Relaxed structures: amorphous SiO2/HfO2 with an oxide layer of 75% Dy and 25% P

Each slab has the added oxide between SiO2 below and HfO2 above. Learned potentials melted, quenched and relaxed it. DFT then relaxed only its middle, for up to 12 steps.

A slab (Dy6Hf24O110P2Si24), relaxed in r2SCAN:
166
Lattice="10.5 0 0 0 10.5 0 0 0 30" pbc="T T F"
O 6.931 1.698 5.418
O 6.355 4.455 5.647
O 7.755 9.486 5.642
O 8.863 3.273 5.766
O 6.727 7.056 5.917
O 9.401 7.14 6.005
Si 7.271 3.165 6.061
Si 6.895 0.259 6.219
O 5.298 10.439 6.221
O 0.881 2.665 6.255
O 4.234 6.1 6.332
Si 8.002 7.991 6.303
Si 5.842 5.8 6.462
O 1.516 6.285 6.47
O 3.029 1.208 6.839
Si 10.006 3.238 6.904
O 3.01 3.944 6.862
Si 10.464 6.344 7.011
Si 2.876 5.554 7.055
Si 2.219 2.569 7.173
O 10.113 4.796 7.35
Si 4.367 0.51 7.425
O 7.133 3.147 7.674
O 7.339 0.576 7.778
O 8.03 8.326 7.888
O 6.109 5.636 8.05
O 9.803 2.257 8.222
O 5.075 1.674 8.327
O 10.271 7.116 8.434
O 4.183 9.731 8.387
Si 6.678 1.872 8.545
O 2.779 5.827 8.655
O 1.797 2.549 8.753
Si 8.895 7.682 9.093
Si 6.209 6.503 9.441
Si 0.349 2.287 9.464
O 5.809 8.089 9.499
Si 4.419 8.886 9.704
O 7.829 6.614 9.8
O 3.285 7.778 9.972
O 7.021 1.954 10.14
Si 3.36 6.17 10.089
O 9.47 8.862 10.087
O 0.017 0.909 10.233
O 4.969 5.811 10.328
O 0.251 3.573 10.428
O 1.52 9.478 10.91
Si 10.461 9.906 10.859
O 4.197 9.861 10.991
O 2.261 5.482 11.051
Si 0.92 4.604 11.482
Si 7.082 2.136 11.79
Si 2.844 9.473 11.823
O 10.263 5.424 12.191
O 7.717 3.498 12.304
O 5.506 2.038 12.364
O 9.995 9.961 12.404
O 7.842 0.872 12.524
O 3.067 8.029 12.491
O 1.645 3.655 12.63
O 2.704 10.448 13.097
Si 9.114 0.357 13.419
O 4.14 4.105 13.462
Si 4.858 2.672 13.672
Si 2.567 4.42 13.691
Dy 8.879 4.742 13.661
O 2.43 6.012 13.846
Si 3.253 7.413 13.934
O 4.877 7.093 13.972
O 9.889 1.538 14.214
O 7.301 6.384 14.163
O 3.642 1.857 14.427
Si 3.237 0.202 14.591
O 8.732 9.866 14.719
O 6.012 2.867 14.809
P 6.003 6.653 14.926
O 9.907 6.113 15.116
O 1.922 4.081 15.153
O 2.562 8.079 15.193
O 4.554 10.046 15.181
O 2.009 0.431 15.634
O 8.341 3.216 15.654
O 5.565 5.419 15.693
Dy 8.711 7.854 15.652
O 6.332 7.79 15.907
P 6.952 2.735 16.029
Hf 2.024 2.353 16.06
Dy 1.343 6.446 16.051
Dy 9.323 1.033 16.256
O 7.091 1.217 16.337
Dy 5.842 9.923 16.87
O 10.447 7.953 17.01
O 0.385 2.459 17.13
O 3.509 2.907 17.197
O 6.37 3.421 17.233
O 3.32 6.019 17.21
Hf 4.713 4.696 17.409
O 7.828 8.9 17.606
O 5.036 0.745 18.678
O 9.146 1.086 18.692
O 5.611 6.074 18.729
O 5.242 8.713 18.667
O 1.322 6.147 18.758
O 1.855 0.922 18.925
O 8.705 6.532 18.906
Dy 3.473 7.439 18.979
Hf 0.008 7.692 18.952
Hf 7.001 7.713 18.986
O 1.763 8.716 18.962
Hf 3.596 2.079 19.148
Hf 0.253 2.269 19.181
O 4.574 3.809 19.34
O 2.018 3.342 19.747
O 10.14 4.008 19.993
O 7.18 9.185 20.328
O 10.204 9.23 20.29
Hf 8.658 0.14 20.429
Hf 1.538 5.119 20.441
Hf 1.759 10.074 20.437
Hf 5.299 10.217 20.422
O 7.162 4.005 20.462
Hf 5.528 5.04 20.541
Hf 8.674 5.242 20.496
O 3.57 9.133 20.686
O 3.425 6.071 20.776
O 0.015 1.216 20.947
O 6.951 6.568 20.927
O 6.931 1.089 20.976
O 3.626 1.196 20.953
O 10.47 6.444 20.966
O 1.736 0.007 22.592
O 5.239 0.008 22.591
O 8.734 0.002 22.589
O 1.73 5.256 22.59
O 5.237 5.259 22.587
O 8.74 5.252 22.587
O 1.737 2.533 22.78
O 5.236 2.534 22.778
O 8.736 2.528 22.784
O 1.736 7.783 22.781
O 5.236 7.784 22.779
O 8.738 7.779 22.78
Hf 3.486 1.417 23.073
Hf 6.985 1.415 23.074
Hf 10.487 1.414 23.072
Hf 3.485 6.668 23.07
Hf 6.985 6.666 23.068
Hf 10.486 6.662 23.074
Hf 1.736 4 24.172
Hf 5.236 4.001 24.169
Hf 8.736 3.999 24.172
Hf 1.737 9.25 24.173
Hf 8.736 9.248 24.172
Hf 5.237 9.251 24.172
O 3.486 0.042 24.543
O 6.987 0.041 24.548
O 10.484 0.04 24.544
O 3.484 5.292 24.54
O 6.986 5.293 24.54
O 10.483 5.29 24.548
O 10.488 2.849 24.598
O 3.487 2.851 24.598
O 6.983 2.852 24.598
O 3.487 8.1 24.6
O 6.985 8.1 24.595
O 10.487 8.099 24.6

A slab (Dy6Hf24O110P2Si24), relaxed in r2SCAN:
166
Lattice="10.5 0 0 0 10.5 0 0 0 29" pbc="T T F"
O 0.493 5.216 5
O 2.573 7.153 5.188
O 10.473 7.84 5.443
O 10.097 2.412 5.604
Si 1.056 6.641 5.626
O 5.292 7.533 5.708
O 3.752 9.564 5.74
O 7.954 8.522 5.853
Si 0.107 3.94 5.992
Si 3.743 7.962 6.04
O 7.368 5.939 6.068
O 5.491 1.182 6.207
Si 6.806 7.455 6.324
O 10.063 10.273 6.33
Si 9.496 8.738 6.396
O 2.925 1.389 6.479
Si 4.159 0.345 6.632
O 8.011 1.134 6.74
Si 9.605 1.288 6.712
O 1.523 3.655 6.696
O 6.892 3.44 6.861
O 9.396 4.462 6.93
Si 6.64 1.864 7.138
Si 7.82 4.749 7.093
O 1.114 6.364 7.218
Si 2.595 2.684 7.37
O 3.295 7.754 7.605
O 3.906 3.559 7.689
O 6.683 7.696 7.935
O 9.544 8.254 7.957
O 10.08 1.79 8.206
O 5.128 5.672 8.157
O 4.412 10.347 8.169
Si 2.109 6.927 8.35
O 7.615 5.301 8.612
O 6.284 1.548 8.703
O 2.072 2.208 8.806
Si 4.027 4.717 8.81
Si 6.416 6.373 8.82
O 2.733 5.659 9.137
O 1.307 7.865 9.327
Si 5.185 0.579 9.394
Si 0.541 2.342 9.359
Si 10.181 7.838 9.383
O 0.186 3.901 9.542
O 9.623 6.362 9.723
O 4.16 1.517 10.223
O 4.205 4.213 10.342
O 6.4 6.722 10.414
O 5.824 10.017 10.426
Si 10.089 5.026 10.537
O 9.95 8.887 10.561
O 0.293 1.517 10.71
Si 4.477 2.78 11.16
O 0.775 5.603 11.48
O 5.983 2.867 11.564
O 9.007 4.407 11.576
O 1.635 10.019 11.778
Si 6.866 7.261 11.933
O 8.054 8.386 12.047
Si 5.55 9.804 12.02
Si 0.554 0.672 12.057
Dy 2.871 5.619 12.12
O 2.844 7.72 12.208
Si 9.607 8.814 12.152
O 3.329 2.943 12.311
O 5.635 8.235 12.385
O 4.046 10.195 12.418
Si 2.756 9.246 12.649
O 9.752 10.378 12.634
O 6.513 0.382 12.802
Dy 7.155 3.918 12.944
O 7.319 6.067 12.923
O 1.085 1.677 13.195
O 10.408 7.825 13.204
Dy 10.098 5.291 13.391
Si 2.193 2.803 13.502
O 1.53 4.254 13.498
O 4.693 5.601 13.559
P 6.317 0.892 14.299
O 5.862 2.361 14.34
O 2.408 9.324 14.278
O 8.839 3.78 14.426
O 2.666 6.327 14.637
O 7.711 0.854 14.929
O 2.855 2.455 14.919
P 4.215 6.173 14.91
O 5.413 10.338 14.919
Hf 1.241 7.75 14.974
O 10.472 6.136 15.383
O 4.738 7.496 15.441
O 4.47 5.033 15.97
O 10.32 8.599 16.191
Dy 3.83 9.583 16.197
Hf 8.837 3.22 16.319
Dy 8.792 10.147 16.344
O 9.896 1.533 16.353
Hf 3.966 3.084 16.385
O 2.24 8.03 16.742
O 7.992 5.217 16.797
Hf 9.256 6.782 16.807
O 4.679 1.325 16.888
O 7.768 8.16 16.894
O 7.154 2.853 17.369
O 2.526 3.009 17.746
O 10.16 3.783 17.774
O 2.281 10.411 17.865
O 7.407 0.054 18.036
Dy 0.761 1.6 18.011
Hf 0.989 8.569 18.221
Hf 6.697 4.827 18.283
Hf 5.98 1.528 18.408
O 10.301 6.976 18.416
Hf 6.498 8.44 18.416
O 4.791 9.54 18.437
O 10.07 10.058 18.439
O 4.966 3.68 18.484
O 5.951 6.59 18.567
O 9.703 1.967 19.604
Hf 3.2 3.266 19.629
Hf 3.272 10.362 19.631
O 4.408 1.538 19.711
Hf 9.952 3.96 19.742
O 8.062 4.771 19.693
Hf 8.631 0.167 19.793
O 1.561 4.532 19.946
O 1.974 1.584 20.023
O 1.991 8.762 19.962
O 7.52 8.822 20.018
O 7.14 1.492 20.089
O 0.25 3.346 21.668
O 5.499 3.352 21.678
O 0.248 6.846 21.669
O 5.498 6.848 21.679
O 0.249 10.345 21.672
O 5.499 10.348 21.676
O 2.78 3.343 21.872
O 8.029 3.344 21.863
O 2.779 6.846 21.874
O 8.025 6.842 21.87
O 2.779 10.345 21.875
O 8.028 10.344 21.862
Hf 1.666 1.594 22.157
Hf 6.914 1.594 22.153
Hf 1.667 5.094 22.154
Hf 6.912 5.092 22.161
Hf 1.665 8.594 22.157
Hf 6.914 8.594 22.156
Hf 4.251 3.344 23.265
Hf 9.502 3.342 23.253
Hf 4.251 6.845 23.265
Hf 9.503 6.841 23.255
Hf 4.253 10.344 23.264
Hf 9.5 10.342 23.254
O 0.297 1.597 23.628
O 5.549 1.598 23.63
O 0.298 5.092 23.625
O 5.548 5.095 23.64
O 0.298 8.591 23.628
O 5.551 8.597 23.634
O 3.106 1.595 23.689
O 8.355 1.592 23.677
O 3.106 5.095 23.685
O 8.356 5.09 23.683
O 3.107 8.595 23.688
O 8.357 8.595 23.678

A slab (Dy6Hf24O110P2Si24), relaxed in r2SCAN:
166
Lattice="10.5 0 0 0 10.5 0 0 0 30" pbc="T T F"
O 1.396 0.926 5.464
O 4.021 1.155 5.505
O 2.792 8.955 5.511
O 6.609 2.054 5.659
O 0.823 3.657 5.769
Si 2.76 0.124 5.924
O 9.337 1.757 5.911
O 4.731 3.863 6.034
O 4.261 6.503 5.961
Si 0.438 2.083 6.154
Si 5.057 2.26 6.192
Si 2.963 7.455 6.341
O 1.676 6.366 6.358
O 9.622 5.495 6.57
Si 7.914 2.068 6.664
Si 0.707 5.04 6.708
Si 5.08 5.308 6.759
O 6.716 5.609 6.772
Si 8.201 5.135 7.341
O 8.079 3.522 7.368
O 2.84 0.066 7.543
O 0.707 1.94 7.736
O 5.08 1.998 7.805
O 3.342 8.028 7.819
O 7.493 1.018 7.855
O 5.368 9.921 8.118
O 1.086 4.467 8.22
O 4.499 5.243 8.288
Si 3.788 9.513 8.312
Si 6.01 0.874 8.534
O 8.447 5.785 8.798
Si 0.792 3.009 8.939
O 0.188 6.744 9.578
O 9.886 2.918 9.751
Si 4.791 5.174 9.851
O 1.947 2.652 10.015
Si 9.122 6.609 9.996
O 3.887 9.31 9.953
O 5.922 1.351 10.094
O 9.088 0.445 10.189
O 5.964 4.098 10.191
O 5.138 6.73 10.232
O 8.633 8.175 10.159
O 2.592 7.233 10.274
O 3.433 4.673 10.524
Si 1.103 7.639 10.55
O 0.572 9.165 10.465
Si 4.031 7.848 10.672
Si 9.472 9.481 10.742
Si 9.272 1.937 10.903
Si 6.244 2.699 10.983
Si 2.315 3.728 11.169
O 7.807 2.569 11.336
O 0.987 4.585 11.485
O 9.176 5.834 11.473
O 0.832 7.138 12.121
O 10.004 1.891 12.306
Si 0.093 5.632 12.305
O 4.162 7.908 12.273
O 9.201 9.546 12.314
O 5.473 2.782 12.424
O 2.904 3.105 12.535
O 4.46 5.216 12.872
Si 4.298 3.639 13.192
Si 4.671 6.767 13.384
O 6.26 6.881 13.551
O 0.258 5.438 13.895
Si 9.528 9.286 13.856
Dy 8.809 2.206 14.131
O 9.084 7.751 14.124
Dy 1.619 7.505 14.289
O 0.589 9.435 14.307
O 3.627 7.028 14.563
O 8.791 10.44 14.73
O 4.238 3.417 14.79
O 8.065 4.493 14.815
Hf 7.712 6.522 14.818
O 0.049 2.247 15.404
O 7.218 1.748 15.636
Dy 0.166 4.403 16.005
O 6.74 7.682 16.128
O 4.921 10.152 16.231
Dy 0.423 0.211 16.256
Si 4.095 4.087 16.289
O 5.116 5.383 16.285
O 0.917 7.019 16.264
Dy 7.067 10.223 16.31
O 9.146 6.247 16.545
O 2.419 9.84 16.468
Dy 7.071 3.587 16.65
O 2.492 4.144 16.741
O 9.489 8.775 16.684
P 10.1 7.377 16.946
P 3.793 9.658 17.131
O 4.913 3.126 17.332
O 9.147 3.549 17.253
O 4.046 8.166 17.471
Hf 5.657 6.911 17.643
O 3.826 10.463 18.446
O 6.678 5.244 18.533
O 10.363 7.496 18.458
O 7.535 10.447 18.476
O 10.427 10.398 18.497
O 7.416 7.686 18.616
O 0.361 5.005 18.686
O 3.831 5.245 18.831
O 7.249 2.772 18.916
Hf 2.152 3.982 18.903
Hf 8.905 8.978 19.05
O 0.688 2.518 19.196
Hf 9.296 3.53 19.206
Hf 5.357 3.642 19.337
O 3.424 2.615 19.556
O 5.341 7.316 19.823
Hf 0.252 0.83 20.235
Hf 7.248 1.044 20.236
Hf 7.226 6.393 20.238
Hf 3.945 0.747 20.297
Hf 0.285 6.402 20.271
O 1.95 7.478 20.262
Hf 3.643 6.494 20.405
O 9.064 2.043 20.524
O 5.553 2.104 20.6
O 8.927 4.958 20.614
O 9.038 7.494 20.552
O 2.001 4.923 20.743
O 9.006 10.106 20.742
O 2.053 0.039 20.763
O 5.572 4.973 20.849
O 5.605 10.162 20.777
O 0.275 0.866 22.415
O 3.785 0.866 22.418
O 7.275 0.866 22.418
O 0.279 6.117 22.415
O 3.783 6.115 22.416
O 7.277 6.117 22.416
O 0.279 3.586 22.605
O 3.781 3.585 22.607
O 7.284 3.586 22.608
O 0.275 8.837 22.619
O 3.779 8.836 22.616
O 7.273 8.835 22.617
Hf 2.031 4.7 22.893
Hf 5.532 4.703 22.893
Hf 9.031 4.701 22.895
Hf 2.027 9.948 22.9
Hf 9.024 9.949 22.902
Hf 5.527 9.953 22.905
Hf 0.277 2.113 23.999
Hf 3.779 2.114 24
Hf 7.279 2.115 24.002
Hf 0.276 7.36 24.005
Hf 3.777 7.361 24.005
Hf 7.274 7.36 24.006
O 2.027 0.814 24.372
O 5.528 0.818 24.381
O 9.024 0.815 24.374
O 2.028 3.256 24.418
O 5.53 3.26 24.42
O 9.032 3.259 24.424
O 2.027 6.061 24.371
O 5.528 6.063 24.375
O 9.028 6.063 24.373
O 2.027 8.504 24.427
O 5.524 8.507 24.434
O 9.023 8.504 24.429

A slab (Dy6Hf24O110P2Si24), relaxed in r2SCAN:
166
Lattice="10.5 0 0 0 10.5 0 0 0 30" pbc="T T F"
O 1.267 0.123 5.485
O 0.49 7.967 5.59
O 6.557 0.323 5.68
O 2.345 2.781 5.657
O 9.202 10.196 5.726
O 3.813 0.568 5.797
O 9.549 5.747 5.978
Si 2.338 1.19 6.115
O 1.743 5.409 6.143
O 5.148 8.707 6.086
Si 0.176 9.542 6.058
O 7.135 4.186 6.303
Si 5.132 10.328 6.343
O 4.388 4.452 6.371
Si 0.481 6.482 6.376
O 7.004 6.656 6.399
Si 2.765 4.144 6.513
Si 7.849 10.387 6.611
Si 8.097 5.47 6.679
Si 6.256 7.944 7.018
Si 5.749 4.013 7.194
O 7.51 8.94 7.282
O 1.971 1.234 7.699
O 5.652 2.505 7.748
O 0.181 9.492 7.672
O 7.8 0.941 7.872
O 0.517 6.892 7.95
O 5.297 0.058 7.968
O 2.685 3.723 8.083
O 8.501 5.274 8.254
O 5.387 7.601 8.348
Si 6.307 1.23 8.52
O 5.978 4.854 8.585
Si 0.326 8.301 8.74
Si 2.272 2.344 8.828
Si 7.401 4.912 9.386
O 9.385 8.279 9.509
O 0.911 2.743 9.637
O 1.517 8.689 9.768
O 3.414 2.011 9.908
Si 5.851 7.25 9.889
O 6.278 1.285 10.096
O 7.87 3.672 10.274
O 6.763 8.534 10.29
O 7.081 6.165 10.367
Si 8.353 8.774 10.632
O 4.625 6.694 10.784
O 8.339 10.363 10.961
Si 0.778 3.44 11.099
O 0.845 5.081 11.09
O 4.434 4.03 11.332
Si 6.985 0.643 11.405
Si 3.552 2.658 11.414
Si 1.798 9.017 11.356
O 3.376 9.46 11.536
O 9.898 2.922 11.741
Si 8.33 3.217 11.786
O 2.058 2.962 11.971
Si 4.389 5.542 11.986
O 8.787 8.037 12.008
O 1.303 7.615 12.092
O 0.843 10.053 12.104
O 5.941 10.189 12.177
O 4.189 1.486 12.289
O 7.453 1.936 12.256
Si 1.338 6.005 12.373
Si 4.343 10.384 12.49
O 2.927 5.752 12.627
O 7.938 4.319 12.874
Dy 7.621 6.458 12.918
O 5.6 5.75 13.037
Dy 10.066 9.065 13.523
O 0.321 5.718 13.576
O 4.096 10.037 14.023
O 4.326 3.651 14.183
O 8.85 0.185 14.28
Dy 6.404 3.896 14.515
O 7.601 7.938 14.6
O 10.068 2.314 14.834
P 8.87 1.424 15.15
O 7.543 2.175 15.191
O 7.778 5.611 15.234
O 0.265 7.927 15.267
Si 3.478 3.499 15.513
Dy 0.195 5.659 15.732
O 3.134 1.92 15.786
O 2.013 4.205 15.766
P 7.486 7.048 15.847
Hf 3.513 10.379 15.844
O 2.922 8.336 16.035
O 1.454 0.058 16.329
O 6.137 7.027 16.544
O 9.177 0.916 16.642
Dy 0.964 2.255 16.553
O 4.541 3.992 16.713
O 8.632 7.371 16.818
Hf 1.167 8.667 16.869
O 10.007 4.031 17.105
O 4.819 9.893 17.162
Dy 4.356 7.861 17.634
O 0.465 6.828 17.926
O 2.442 2.714 18.388
O 3.048 5.93 18.509
O 2.49 8.876 18.513
Hf 8.898 0.558 18.574
O 7.759 2.353 18.577
Hf 3.807 4.154 18.564
O 7.785 9.321 18.624
O 10.377 9.546 18.666
Hf 9.19 3.899 18.839
O 8.218 5.763 18.826
Hf 9.188 7.661 18.829
O 10.343 1.949 19.05
O 5.535 4.127 19.635
O 5.59 7.564 19.62
Hf 1.523 6.083 19.938
O 5.504 0.62 20.01
O 0.286 4.374 19.96
Hf 1.478 2.52 20.115
Hf 6.725 5.888 20.147
Hf 1.478 9.235 20.102
Hf 6.48 9.372 20.135
Hf 6.559 2.29 20.172
O 0.129 7.553 20.308
O 2.188 0.637 20.545
O 8.022 0.629 20.565
O 2.773 4.146 20.558
O 7.926 7.62 20.609
O 7.884 4.041 20.654
O 2.666 7.617 20.696
O 1.5 2.372 22.242
O 6.746 2.378 22.247
O 1.491 5.876 22.246
O 6.743 5.872 22.232
O 1.493 9.367 22.248
O 6.746 9.368 22.241
O 4.024 2.37 22.441
O 9.273 2.374 22.436
O 4.017 5.872 22.434
O 9.271 5.875 22.445
O 4.021 9.37 22.435
O 9.272 9.375 22.448
Hf 2.909 0.621 22.727
Hf 8.16 0.625 22.731
Hf 2.908 4.121 22.725
Hf 8.157 4.125 22.726
Hf 2.903 7.622 22.729
Hf 8.159 7.623 22.726
Hf 0.243 2.374 23.825
Hf 5.492 2.372 23.83
Hf 0.242 5.873 23.833
Hf 5.494 5.871 23.817
Hf 0.244 9.373 23.835
Hf 5.492 9.369 23.823
O 1.537 0.623 24.198
O 6.785 0.621 24.199
O 1.537 4.125 24.197
O 6.786 4.128 24.198
O 1.536 7.624 24.207
O 4.345 7.621 24.25
O 6.785 7.618 24.194
O 4.346 0.62 24.254
O 9.597 0.63 24.259
O 4.346 4.123 24.251
O 9.595 4.122 24.255
O 9.594 7.624 24.26

A slab (Dy6Hf24O110P2Si24), relaxed in r2SCAN:
166
Lattice="10.5 0 0 0 10.5 0 0 0 30" pbc="T T F"
O 7.506 3.908 5.339
O 5.923 6.235 5.529
O 10.264 2.8 5.617
Si 8.931 3.667 6.125
Si 6.281 4.722 6.1
O 1.143 0.468 6.247
O 4.933 3.802 6.172
O 3.517 6.931 6.158
O 5.306 8.948 6.171
O 2.437 2.69 6.253
O 9.44 5.187 6.435
Si 5.055 7.336 6.395
O 4.754 1.205 6.465
Si 0.943 2.064 6.532
O 1.452 8.335 6.653
Si 3.985 2.627 6.802
O 1.377 5.684 6.978
Si 4.836 10.209 7.129
Si 2.263 7.018 7.161
Si 1.723 9.815 7.232
O 8.547 2.899 7.508
O 6.855 5.044 7.59
O 3.308 9.922 7.557
Si 10.419 5.594 7.656
O 5.298 7.05 7.982
O 0.447 2.175 8.102
O 3.798 2.827 8.406
O 10.167 6.987 8.433
O 5.816 10.239 8.435
Si 6.586 6.3 8.574
O 7.691 7.498 8.639
Si 9.658 3 8.687
O 2.628 7.058 8.741
O 1.031 9.946 8.653
O 10.247 4.505 8.839
Si 9.037 7.546 9.465
O 9.376 9.07 9.73
Si 6.07 0.393 9.918
O 5.743 2.005 9.851
Si 4.317 2.747 9.892
Si 0.411 9.384 9.979
O 6.451 5.808 10.108
O 9.415 2.567 10.265
Si 2.461 7.188 10.342
O 1.148 8.079 10.61
O 7.408 0.213 10.709
O 3.218 1.821 10.659
O 4.398 4.14 10.682
O 8.726 6.827 10.876
O 0.498 0.11 10.955
O 3.72 7.946 11.041
O 2.374 5.729 11.086
O 4.93 10.364 11.075
Si 7.22 6.477 11.402
Si 3.812 0.811 11.761
Si 9.841 2.784 11.83
Si 3.594 4.942 11.822
O 6.28 7.81 11.835
Si 4.724 7.611 12.266
O 10.435 4.147 12.357
O 2.612 0.098 12.52
Si 0.989 0.194 12.458
O 0.425 1.735 12.638
O 4.487 6.035 12.598
O 7.307 5.596 12.698
O 4.685 1.702 12.838
O 8.45 2.486 12.788
Dy 6.995 0.4 12.852
O 3.157 3.867 12.994
O 0.553 9.461 13.366
O 8.462 9.67 13.487
O 4.342 8.45 13.629
Si 4.005 2.731 13.95
Dy 1.1 3.557 14.103
Si 9.717 9 14.243
P 8.456 2.745 14.397
O 9.447 7.417 14.375
O 2.723 1.99 14.643
Dy 7.698 6.304 14.612
O 5.655 10.292 14.651
O 7.487 1.634 14.805
O 8.056 4.122 14.835
O 5.099 3.276 14.916
O 9.844 2.419 14.963
P 5.1 8.912 14.973
O 6.127 7.831 15.262
O 1.622 4.876 15.615
O 10.07 9.724 15.65
O 4.062 9.143 16.123
Dy 2.685 0.706 16.497
Dy 6.045 2.086 16.565
Dy 9.563 0.862 16.802
Hf 2.133 5.968 17.048
O 3.964 6.644 17.007
O 0.799 7.414 17.073
O 0.956 1.841 17.261
O 3.874 2.158 17.336
O 8.086 2.308 17.329
O 5.881 0.403 17.965
Hf 4.118 8.105 18.275
O 2.599 9.736 18.452
O 9.728 9.854 18.531
O 6.028 3.378 18.576
O 2.461 4.507 18.565
O 9.63 4.346 18.666
Hf 0.726 8.456 18.705
Hf 0.795 3.101 18.846
O 5.976 8.496 18.942
O 2.405 7.223 19.091
Hf 4.169 2.962 19.156
Hf 7.945 3.01 19.175
O 9.907 1.919 19.645
O 2.218 2.034 19.771
Hf 6.038 10.474 19.812
O 7.785 6.487 19.863
O 4.561 6.64 19.96
O 10.489 7.213 19.985
O 7.595 1.245 20.095
O 4.544 1.332 20.21
Hf 9.34 0.124 20.323
Hf 2.744 0.21 20.338
Hf 9.486 5.559 20.304
Hf 2.742 5.636 20.352
Hf 6.295 7.362 20.568
O 0.9 4.489 20.709
O 0.859 9.81 20.698
O 4.067 4.207 20.766
O 7.696 9.291 20.809
O 4.317 9.392 20.76
O 8.042 4.117 20.853
O 2.581 0.293 22.439
O 6.081 0.297 22.439
O 9.582 0.292 22.441
O 2.579 5.54 22.424
O 6.077 5.544 22.423
O 9.583 5.541 22.427
O 2.58 3.011 22.624
O 6.082 3.016 22.626
O 9.584 3.011 22.622
O 2.58 8.266 22.631
O 6.082 8.269 22.634
O 9.58 8.265 22.631
Hf 0.833 4.128 22.905
Hf 4.33 4.127 22.905
Hf 7.834 4.127 22.903
Hf 0.831 9.38 22.922
Hf 4.331 9.38 22.922
Hf 7.832 9.381 22.924
Hf 2.581 1.543 24.022
Hf 6.082 1.545 24.021
Hf 9.583 1.545 24.021
Hf 2.58 6.787 24.013
Hf 6.08 6.787 24.013
Hf 9.58 6.789 24.014
O 0.834 0.246 24.398
O 4.332 0.245 24.397
O 7.832 0.248 24.398
O 0.831 2.69 24.44
O 4.33 2.688 24.438
O 7.834 2.69 24.436
O 0.834 5.491 24.382
O 4.329 5.49 24.381
O 7.829 5.493 24.377
O 0.829 7.933 24.444
O 4.329 7.931 24.442
O 7.831 7.933 24.446
